Relaxed structures: I4/mmm TiAl3(001) on Cc Cu2GeS3(010)

8 cells of TiAl3(001) on 3 of Cu2GeS3(010), with [010] along [101]; the film is strained by +2.6% and −2.5% in the plane and +0.3% along its normal. The learned potential PET-MAD placed the film on the substrate, for up to three pairs of terminations. DFT then relaxed up to 6 Å on each side of the interface, with the rest of the substrate held and the rest of the film rigid, and the same atoms of each slab alone.

The interface (72 Al, 48 Cu, 24 Ge, 72 S and 24 Ti atoms), relaxed in r2SCAN+rVV10:
240
Lattice="-4.3048 6.0674 0 -14.8969 -6.0674 0 0 0 48" pbc="T T F"
S -16.951 -0.777 7.398
S -10.55 -0.777 7.398
S -4.15 -0.777 7.398
S -14.816 -3.732 7.491
S -12.72 2.336 7.491
S -6.32 2.336 7.491
Ge -16.68 -2.809 8.078
Ge -10.279 -2.809 8.078
Ge -8.184 3.259 8.078
Cu -14.47 -5.828 8.185
Cu -12.375 0.239 8.185
Cu -5.974 0.239 8.185
S -11.644 -3.826 9.446
Cu -16.032 -0.06 9.389
Cu -9.631 -0.06 9.389
Cu -3.231 -0.06 9.389
S -9.548 2.242 9.446
S -3.148 2.242 9.446
Cu -13.814 -3.082 9.469
S -13.837 -0.78 9.539
S -7.436 -0.78 9.539
Cu -11.718 2.985 9.469
Cu -5.318 2.985 9.469
S -5.34 5.287 9.539
Cu -17.044 -3.025 11.349
Cu -10.644 -3.025 11.349
S -17 -0.742 11.348
S -10.6 -0.742 11.348
S -4.199 -0.742 11.348
Ge -12.72 -0.128 11.318
Ge -6.319 -0.128 11.318
Cu -8.548 3.042 11.349
Ge -4.224 5.94 11.318
S -14.886 -3.848 11.364
S -12.791 2.219 11.364
S -6.39 2.219 11.364
S -11.646 -3.791 13.237
S -13.849 -0.809 13.215
S -7.449 -0.81 13.215
Cu -16.001 -0.001 13.244
Cu -9.601 -0.001 13.244
Cu -3.2 -0.001 13.244
S -9.55 2.277 13.237
S -3.15 2.277 13.237
S -5.353 5.258 13.215
Ge -13.758 -3.15 13.27
Ge -11.662 2.917 13.27
Ge -5.261 2.917 13.27
S -14.874 -3.805 15.056
Cu -17.016 -3.036 15.11
Cu -10.616 -3.036 15.11
S -17.026 -0.771 15.118
S -10.626 -0.771 15.118
S -4.225 -0.771 15.118
Cu -19.169 -0.002 15.064
Cu -12.768 -0.002 15.064
Cu -6.368 -0.002 15.064
S -12.778 2.263 15.056
S -6.377 2.263 15.056
Cu -8.52 3.032 15.11
Cu -13.849 -3.034 16.93
Cu -7.448 -3.034 16.93
S -13.798 -0.757 16.937
S -7.398 -0.757 16.937
Ge -15.91 -0.117 16.904
Ge -9.51 -0.117 16.904
Ge -3.109 -0.117 16.904
Cu -5.352 3.033 16.93
S -5.302 5.311 16.937
S -11.697 -3.843 16.959
S -9.601 2.224 16.959
S -3.2 2.224 16.959
S -14.846 -3.791 18.822
S -17.049 -0.809 18.8
S -10.649 -0.81 18.8
S -4.248 -0.81 18.8
Cu -12.801 -0.001 18.829
Cu -6.4 -0.001 18.829
Cu 0 -0.001 18.829
S -12.751 2.277 18.822
S -6.35 2.277 18.822
Ge -16.958 -3.15 18.855
Ge -10.557 -3.15 18.855
Ge -8.462 2.917 18.855
S -11.673 -3.805 20.641
Cu -15.968 -0.002 20.649
Cu -9.568 -0.002 20.649
Cu -3.167 -0.002 20.649
S -9.578 2.263 20.641
S -3.177 2.263 20.641
Cu -13.816 -3.036 20.695
S -13.826 -0.771 20.703
S -7.425 -0.771 20.703
Cu -11.72 3.032 20.695
Cu -5.32 3.032 20.695
S -5.329 5.297 20.703
S -14.897 -3.843 22.544
Cu -10.648 -3.034 22.515
S -16.999 -0.757 22.522
S -10.598 -0.757 22.522
S -4.197 -0.757 22.522
Ge -19.11 -0.117 22.489
Ge -12.71 -0.117 22.489
Ge -6.309 -0.117 22.489
S -12.801 2.224 22.544
S -6.401 2.224 22.544
Cu -8.553 3.033 22.515
Cu -2.152 3.033 22.515
S -9.527 2.126 24.319
S -11.658 -3.736 24.406
Ge -13.775 -3.055 24.443
S -7.395 -0.879 24.422
S -13.883 -0.736 24.413
Cu -3.162 -0.016 24.409
Cu -16.002 0.077 24.404
S -3.113 2.246 24.44
Ge -11.585 2.859 24.383
Ge -5.229 2.851 24.432
S -5.373 5.206 24.37
Cu -9.542 -0.166 24.459
Cu -10.327 -2.657 25.829
S -6.381 2.021 26.125
S -14.965 -3.677 26.198
S -4.076 -1.048 26.197
S -17.164 -0.579 26.223
Cu -0.135 0.117 26.179
S -12.685 2.316 26.212
Cu -8.598 2.749 26.231
Cu -17.079 -2.811 26.281
Cu -6.176 -0.243 26.275
Cu -12.9 0.045 26.328
S -10.682 -0.5 26.381
Cu -5.635 2.944 28.011
Ge -9.892 -1.702 28.14
Cu -11.361 2.322 28.14
Cu -15.072 -2.677 28.225
S -14.195 -0.117 28.225
S -1.277 0.164 28.242
Ge -7.383 4.708 28.169
S -3.383 3.076 28.279
S -11.991 -2.88 28.37
S -6.654 -1.217 28.355
Ge -17.249 0.081 28.355
S -8.922 1.799 28.357
Al -12.918 1.08 29.798
Ti -15.697 1.324 29.911
Ti -1.937 2.019 29.933
Ti -4.032 5.041 29.906
Ti -8.29 -2.313 30.037
Ti -13.49 -1.654 30.014
Ti -5.054 -0.256 30.014
Ti -10.324 0.575 30.034
Al -14.14 -4.289 30.096
Al -7.695 0.257 30.057
Ti -7.317 2.9 30.06
Al -9.944 3.244 30.15
Al -16.171 -1.448 30.206
Al -4.66 2.377 30.204
Al -10.927 -2.064 30.433
Al -2.403 -0.56 30.496
Al -14.649 -0.183 32.141
Al -9.775 -3.644 32.176
Al -12.503 -3.232 32.196
Al -15.157 -2.849 32.247
Al -6.679 -1.295 32.219
Al -9.313 -0.907 32.248
Al -12.019 -0.469 32.181
Al -17.319 0.189 32.17
Al -0.76 0.589 32.183
Al -3.516 0.987 32.241
Al -6.18 1.313 32.219
Al -8.813 1.726 32.221
Al -11.46 2.121 32.191
Al -2.938 3.596 32.156
Al -5.602 3.928 32.242
Al -8.334 4.357 32.263
Ti -14.089 -4.365 34.29
Al -8.25 -2.458 34.332
Ti -10.914 -2.078 34.307
Al -13.584 -1.698 34.317
Ti -16.25 -1.316 34.297
Ti -2.384 -0.562 34.302
Ti -7.739 0.201 34.331
Al -10.407 0.586 34.334
Ti -13.072 0.957 34.313
Al -15.729 1.326 34.305
Al -1.862 2.102 34.325
Ti -4.534 2.476 34.324
Al -7.211 2.85 34.349
Ti -9.887 3.245 34.324
Al -4.012 5.122 34.31
Al -5.066 -0.172 34.355
Al -9.839 -3.592 36.439
Al -15.178 -2.833 36.439
Al -6.653 -1.317 36.439
Al -11.991 -0.558 36.439
Al -17.33 0.2 36.439
Al -3.467 0.959 36.439
Al -8.805 1.717 36.439
Al -5.619 3.992 36.439
Al -12.507 -3.214 36.46
Al -9.321 -0.939 36.46
Al -14.66 -0.18 36.46
Al -0.796 0.578 36.46
Al -6.135 1.337 36.46
Al -11.473 2.095 36.46
Al -2.949 3.612 36.46
Al -8.287 4.37 36.46
Al -14.101 -4.351 38.54
Al -10.915 -2.076 38.54
Al -16.254 -1.317 38.54
Al -2.391 -0.559 38.54
Al -7.729 0.2 38.54
Al -13.068 0.958 38.54
Al -4.543 2.475 38.54
Al -9.882 3.233 38.54
Ti -8.245 -2.455 38.601
Ti -13.583 -1.697 38.601
Ti -5.059 -0.18 38.601
Ti -10.397 0.578 38.601
Ti -15.736 1.337 38.601
Ti -1.873 2.095 38.601
Ti -7.211 2.854 38.601
Ti -4.025 5.129 38.601
Al -9.839 -3.591 40.645
Al -12.508 -3.209 40.648
Al -15.178 -2.832 40.645
Al -6.653 -1.315 40.645
Al -9.322 -0.934 40.648
Al -11.992 -0.557 40.645
Al -14.661 -0.176 40.648
Al -17.33 0.201 40.645
Al -0.797 0.583 40.648
Al -3.467 0.96 40.645
Al -6.136 1.341 40.648
Al -8.806 1.718 40.645
Al -11.474 2.1 40.648
Al -2.95 3.616 40.648
Al -5.619 3.994 40.645
Al -8.288 4.375 40.648

The strained slab of I4/mmm TiAl3(001) alone (72 Al and 24 Ti atoms), relaxed in r2SCAN+rVV10:
96
Lattice="-4.3048 6.0674 0 -14.8969 -6.0674 0 0 0 24" pbc="T T F"
Al -14.086 -4.36 6.64
Al -10.9 -2.085 6.64
Al -16.238 -1.327 6.64
Al -2.375 -0.568 6.64
Al -7.714 0.19 6.64
Al -13.052 0.949 6.64
Al -4.527 2.465 6.64
Al -9.866 3.224 6.64
Ti -8.231 -2.464 6.754
Ti -13.569 -1.706 6.754
Ti -5.044 -0.189 6.754
Ti -10.383 0.569 6.754
Ti -15.721 1.328 6.754
Ti -1.858 2.086 6.754
Ti -7.197 2.845 6.754
Ti -4.011 5.12 6.754
Al -9.823 -3.602 8.823
Al -12.493 -3.223 8.841
Al -15.162 -2.844 8.823
Al -6.637 -1.327 8.823
Al -9.307 -0.948 8.841
Al -11.976 -0.568 8.823
Al -14.645 -0.189 8.841
Al -17.314 0.19 8.823
Al -0.782 0.569 8.841
Al -3.451 0.948 8.823
Al -6.12 1.328 8.841
Al -8.79 1.707 8.823
Al -11.459 2.086 8.841
Al -2.934 3.603 8.841
Al -5.604 3.982 8.823
Al -8.273 4.361 8.841
Ti -14.086 -4.36 11.004
Al -8.23 -2.464 10.957
Ti -10.9 -2.085 11.004
Al -13.569 -1.706 10.957
Ti -16.238 -1.327 11.004
Ti -2.375 -0.568 11.004
Al -5.044 -0.189 10.957
Ti -7.713 0.19 11.004
Al -10.383 0.569 10.957
Ti -13.052 0.949 11.004
Al -15.721 1.328 10.957
Al -1.858 2.086 10.957
Ti -4.527 2.465 11.004
Al -7.197 2.845 10.957
Ti -9.866 3.224 11.004
Al -4.01 5.12 10.957
Al -9.824 -3.601 13.116
Al -12.492 -3.223 13.137
Al -15.162 -2.843 13.116
Al -6.638 -1.326 13.116
Al -9.306 -0.948 13.137
Al -11.976 -0.567 13.116
Al -14.644 -0.189 13.137
Al -17.315 0.191 13.116
Al -0.781 0.569 13.137
Al -3.452 0.95 13.116
Al -6.12 1.328 13.137
Al -8.79 1.708 13.116
Al -11.458 2.086 13.137
Al -2.933 3.603 13.137
Al -5.604 3.983 13.116
Al -8.272 4.361 13.137
Al -14.086 -4.36 15.216
Al -10.9 -2.085 15.216
Al -16.239 -1.326 15.216
Al -2.375 -0.568 15.216
Al -7.714 0.19 15.216
Al -13.053 0.949 15.216
Al -4.528 2.466 15.216
Al -9.866 3.224 15.216
Ti -8.23 -2.465 15.278
Ti -13.568 -1.706 15.278
Ti -5.043 -0.189 15.278
Ti -10.382 0.569 15.278
Ti -15.72 1.328 15.278
Ti -1.857 2.086 15.278
Ti -7.196 2.844 15.278
Ti -4.01 5.12 15.278
Al -9.824 -3.6 17.321
Al -12.493 -3.219 17.325
Al -15.163 -2.841 17.321
Al -6.638 -1.325 17.321
Al -9.307 -0.943 17.325
Al -11.976 -0.566 17.321
Al -14.645 -0.185 17.325
Al -17.315 0.192 17.321
Al -0.782 0.574 17.325
Al -3.452 0.951 17.321
Al -6.121 1.332 17.325
Al -8.79 1.709 17.321
Al -11.459 2.09 17.325
Al -2.934 3.607 17.325
Al -5.604 3.984 17.321
Al -8.273 4.366 17.325

The interface (72 Al, 48 Cu, 24 Ge, 72 S and 24 Ti atoms), relaxed in r2SCAN+rVV10:
240
Lattice="-4.3048 6.0674 0 -14.8969 -6.0674 0 0 0 48" pbc="T T F"
S -16.951 -0.777 7.273
S -10.55 -0.777 7.273
S -4.15 -0.777 7.273
S -14.816 -3.732 7.366
S -12.72 2.336 7.366
S -6.32 2.336 7.366
Ge -16.68 -2.809 7.954
Ge -10.279 -2.809 7.954
Ge -8.184 3.259 7.954
Cu -14.47 -5.828 8.061
Cu -12.375 0.239 8.061
Cu -5.974 0.239 8.061
S -11.644 -3.826 9.322
Cu -13.814 -3.082 9.344
Cu -16.032 -0.06 9.265
Cu -9.631 -0.06 9.265
Cu -3.231 -0.06 9.265
S -9.548 2.242 9.322
S -3.148 2.242 9.322
Cu -11.718 2.985 9.344
Cu -5.318 2.985 9.344
S -13.837 -0.78 9.415
S -7.436 -0.78 9.415
S -5.34 5.287 9.415
S -14.886 -3.848 11.24
Cu -17.044 -3.025 11.224
Cu -10.644 -3.025 11.224
S -17 -0.742 11.223
S -10.6 -0.742 11.223
S -4.199 -0.742 11.223
Ge -12.72 -0.128 11.193
Ge -6.319 -0.128 11.193
S -12.791 2.219 11.24
S -6.39 2.219 11.24
Cu -8.548 3.042 11.224
Ge -4.224 5.94 11.193
S -11.646 -3.791 13.112
Ge -13.758 -3.15 13.146
S -13.849 -0.809 13.091
S -7.449 -0.81 13.091
Cu -16.001 -0.001 13.12
Cu -9.601 -0.001 13.12
Cu -3.2 -0.001 13.12
S -9.55 2.277 13.112
S -3.15 2.277 13.112
Ge -11.662 2.917 13.146
Ge -5.261 2.917 13.146
S -5.353 5.258 13.091
S -14.874 -3.805 14.932
Cu -19.169 -0.002 14.94
Cu -12.768 -0.002 14.94
Cu -6.368 -0.002 14.94
S -12.778 2.263 14.932
S -6.377 2.263 14.932
Cu -17.016 -3.036 14.985
Cu -10.616 -3.036 14.985
S -17.026 -0.771 14.993
S -10.626 -0.771 14.993
S -4.225 -0.771 14.993
Cu -8.52 3.032 14.985
S -11.697 -3.843 16.834
Cu -13.849 -3.034 16.805
Cu -7.448 -3.034 16.805
S -13.798 -0.757 16.813
S -7.398 -0.757 16.813
Ge -15.91 -0.117 16.779
Ge -9.51 -0.117 16.779
Ge -3.109 -0.117 16.779
S -9.601 2.224 16.834
S -3.2 2.224 16.834
Cu -5.352 3.033 16.805
S -5.302 5.311 16.813
S -14.846 -3.791 18.697
Ge -16.958 -3.15 18.731
Ge -10.557 -3.15 18.731
S -17.049 -0.809 18.676
S -10.649 -0.81 18.676
S -4.248 -0.81 18.676
Cu -12.801 -0.001 18.705
Cu -6.4 -0.001 18.705
Cu 0 -0.001 18.705
S -12.751 2.277 18.697
S -6.35 2.277 18.697
Ge -8.462 2.917 18.731
S -11.673 -3.805 20.517
Cu -15.968 -0.002 20.525
Cu -9.568 -0.002 20.525
Cu -3.167 -0.002 20.525
S -9.578 2.263 20.517
S -3.177 2.263 20.517
Cu -13.816 -3.036 20.57
S -13.826 -0.771 20.578
S -7.425 -0.771 20.578
Cu -11.72 3.032 20.57
Cu -5.32 3.032 20.57
S -5.329 5.297 20.578
S -14.897 -3.843 22.419
Cu -10.648 -3.034 22.39
S -16.999 -0.757 22.398
S -10.598 -0.757 22.398
S -4.197 -0.757 22.398
Ge -19.11 -0.117 22.364
Ge -12.71 -0.117 22.364
Ge -6.309 -0.117 22.364
S -12.801 2.224 22.419
S -6.401 2.224 22.419
Cu -8.553 3.033 22.39
Cu -2.152 3.033 22.39
S -13.85 -0.821 24.228
Cu -15.932 0.047 24.2
S -9.598 2.208 24.2
S -11.618 -3.788 24.319
Ge -13.746 -3.177 24.326
S -7.473 -0.771 24.252
Cu -9.59 -0.039 24.277
Cu -3.168 -0.015 24.299
S -3.172 2.247 24.271
S -5.343 5.279 24.292
Ge -11.684 2.931 24.36
Ge -5.267 2.943 24.363
Cu -8.519 3.038 25.935
S -16.837 -1.023 25.967
S -10.738 -0.833 26.022
S -4.444 -0.798 25.979
Cu -18.887 -0.092 25.972
Cu -12.807 0.08 26.022
S -14.857 -3.924 26.105
Cu -6.438 0.254 26.066
S -12.753 2.326 26.233
Cu -10.63 -3.099 26.28
S -6.34 2.507 26.272
Cu -2.206 2.781 26.268
S -7.694 -0.523 27.796
Cu -13.805 -3.073 27.915
S -13.78 -0.75 27.898
Ge -9.922 0.028 27.88
S -9.468 2.324 27.925
Ge -16.084 -1.034 28.025
Cu -7.387 -2.807 28.09
Ge -3.757 -0.597 28.076
S -3.194 1.675 28.079
S -11.659 -3.851 28.162
S -4.35 5.555 28.23
Cu -6.096 3.697 28.344
Al -4.955 1.881 29.948
Al -14.56 -5.03 30
Al -7.59 2.23 30.03
Al -5.345 -0.841 30.123
Al -7.997 -0.631 30.112
Al -13.445 0.162 30.103
Al -10.332 2.608 30.142
Al -8.634 -3.251 30.159
Al -11.305 -2.766 30.168
Al -10.775 -0.188 30.213
Al -16.133 0.705 30.161
Al -2.255 1.445 30.179
Al -4.427 4.426 30.207
Al -13.992 -2.472 30.287
Al -16.571 -2.026 30.263
Al -7.035 4.77 30.306
Ti -9.665 -1.677 32.133
Ti -6.516 0.642 32.06
Al -9.167 0.996 32.133
Ti -3.326 2.945 32.127
Ti -8.659 3.659 32.139
Ti -12.878 -3.952 32.174
Al -12.361 -1.292 32.225
Ti -15.031 -0.869 32.156
Al -17.728 -0.48 32.205
Ti -1.198 -0.095 32.152
Al -3.878 0.287 32.18
Ti -11.823 1.349 32.156
Al -14.501 1.764 32.186
Al -15.542 -3.531 32.311
Al -7.024 -2.044 32.26
Al -5.991 3.277 32.291
Al -14.468 -5.062 34.323
Al -8.603 -3.17 34.302
Al -11.265 -2.799 34.315
Al -13.941 -2.401 34.318
Al -16.631 -2.01 34.317
Al -5.436 -0.89 34.291
Al -8.096 -0.508 34.302
Al -10.759 -0.135 34.289
Al -13.438 0.253 34.31
Al -16.098 0.633 34.311
Al -2.249 1.396 34.306
Al -4.912 1.757 34.31
Al -7.58 2.14 34.283
Al -10.236 2.513 34.305
Al -4.401 4.421 34.303
Al -7.078 4.815 34.305
Ti -15.543 -3.543 36.423
Ti -7.018 -2.026 36.423
Ti -12.356 -1.268 36.423
Ti -17.695 -0.509 36.423
Ti -3.832 0.249 36.423
Ti -9.17 1.008 36.423
Ti -14.509 1.766 36.423
Ti -5.984 3.283 36.423
Al -12.875 -3.922 36.485
Al -9.689 -1.647 36.485
Al -15.028 -0.889 36.485
Al -1.165 -0.13 36.485
Al -6.503 0.628 36.485
Al -11.842 1.387 36.485
Al -3.317 2.904 36.485
Al -8.655 3.662 36.485
Al -14.469 -5.06 38.618
Al -8.616 -3.161 38.635
Al -11.283 -2.784 38.618
Al -13.955 -2.403 38.635
Al -16.621 -2.026 38.618
Al -5.43 -0.886 38.635
Al -8.097 -0.509 38.618
Al -10.769 -0.127 38.635
Al -13.435 0.249 38.618
Al -16.107 0.631 38.635
Al -2.244 1.39 38.635
Al -4.91 1.766 38.618
Al -7.583 2.148 38.635
Al -10.249 2.525 38.618
Al -4.397 4.423 38.635
Al -7.063 4.8 38.618
Ti -12.88 -3.92 40.677
Ti -9.694 -1.645 40.677
Ti -15.032 -0.887 40.677
Ti -1.169 -0.128 40.677
Ti -6.508 0.63 40.677
Ti -11.846 1.389 40.677
Ti -3.322 2.905 40.677
Ti -8.66 3.664 40.677
Al -15.55 -3.541 40.781
Al -7.025 -2.024 40.781
Al -12.364 -1.266 40.781
Al -17.702 -0.507 40.781
Al -3.839 0.251 40.781
Al -9.178 1.01 40.781
Al -14.516 1.768 40.781
Al -5.992 3.285 40.781

The strained slab of I4/mmm TiAl3(001) alone (72 Al and 24 Ti atoms), relaxed in r2SCAN+rVV10:
96
Lattice="-4.3048 6.0674 0 -14.8969 -6.0674 0 0 0 24" pbc="T T F"
Al -14.482 -5.065 6.688
Al -8.627 -3.168 6.692
Al -11.296 -2.789 6.688
Al -13.965 -2.41 6.692
Al -16.635 -2.031 6.688
Al -5.441 -0.893 6.692
Al -8.11 -0.514 6.688
Al -10.779 -0.135 6.692
Al -13.449 0.244 6.688
Al -16.118 0.624 6.692
Al -2.254 1.382 6.692
Al -4.924 1.761 6.688
Al -7.593 2.141 6.692
Al -10.263 2.519 6.688
Al -4.407 4.416 6.692
Al -7.077 4.795 6.688
Ti -12.889 -3.927 8.693
Ti -9.703 -1.652 8.693
Ti -15.042 -0.893 8.693
Ti -1.179 -0.135 8.693
Ti -6.517 0.623 8.693
Ti -11.856 1.382 8.693
Ti -3.331 2.899 8.693
Ti -8.669 3.657 8.693
Al -15.559 -3.548 8.795
Al -7.034 -2.031 8.795
Al -12.373 -1.273 8.795
Al -17.711 -0.514 8.795
Al -3.848 0.244 8.795
Al -9.187 1.003 8.795
Al -14.525 1.761 8.795
Al -6 3.278 8.795
Al -8.628 -3.169 10.849
Al -13.966 -2.411 10.849
Al -5.441 -0.894 10.849
Al -10.78 -0.136 10.849
Al -16.119 0.623 10.849
Al -2.255 1.381 10.849
Al -7.594 2.14 10.849
Al -4.408 4.415 10.849
Al -14.483 -5.065 10.86
Al -11.297 -2.79 10.86
Al -16.635 -2.032 10.86
Al -8.111 -0.515 10.86
Al -13.449 0.244 10.86
Al -4.925 1.761 10.86
Al -10.263 2.519 10.86
Al -7.077 4.794 10.86
Al -12.892 -3.928 13.031
Ti -15.559 -3.549 12.97
Ti -7.034 -2.032 12.97
Al -9.705 -1.653 13.031
Ti -12.373 -1.274 12.97
Al -15.044 -0.895 13.031
Ti -17.711 -0.515 12.97
Al -1.181 -0.136 13.031
Ti -3.848 0.243 12.97
Al -6.519 0.622 13.031
Ti -9.187 1.002 12.97
Al -11.858 1.381 13.031
Ti -14.525 1.76 12.97
Al -3.333 2.898 13.031
Ti -6 3.277 12.97
Al -8.672 3.656 13.031
Al -14.485 -5.066 15.164
Al -8.633 -3.167 15.181
Al -11.299 -2.79 15.164
Al -13.971 -2.409 15.181
Al -16.637 -2.032 15.164
Al -5.446 -0.892 15.181
Al -8.113 -0.515 15.164
Al -10.785 -0.133 15.181
Al -13.451 0.243 15.164
Al -16.124 0.625 15.181
Al -2.26 1.384 15.181
Al -4.927 1.76 15.164
Al -7.599 2.142 15.181
Al -10.265 2.519 15.164
Al -4.413 4.417 15.181
Al -7.079 4.794 15.164
Ti -12.896 -3.926 17.223
Ti -9.71 -1.651 17.223
Ti -15.049 -0.893 17.223
Ti -1.185 -0.134 17.223
Ti -6.524 0.624 17.223
Ti -11.863 1.383 17.223
Ti -3.338 2.899 17.223
Ti -8.676 3.658 17.223
Al -15.566 -3.547 17.327
Al -7.041 -2.03 17.327
Al -12.38 -1.272 17.327
Al -17.718 -0.513 17.327
Al -3.855 0.245 17.327
Al -9.194 1.004 17.327
Al -14.532 1.762 17.327
Al -6.008 3.279 17.327
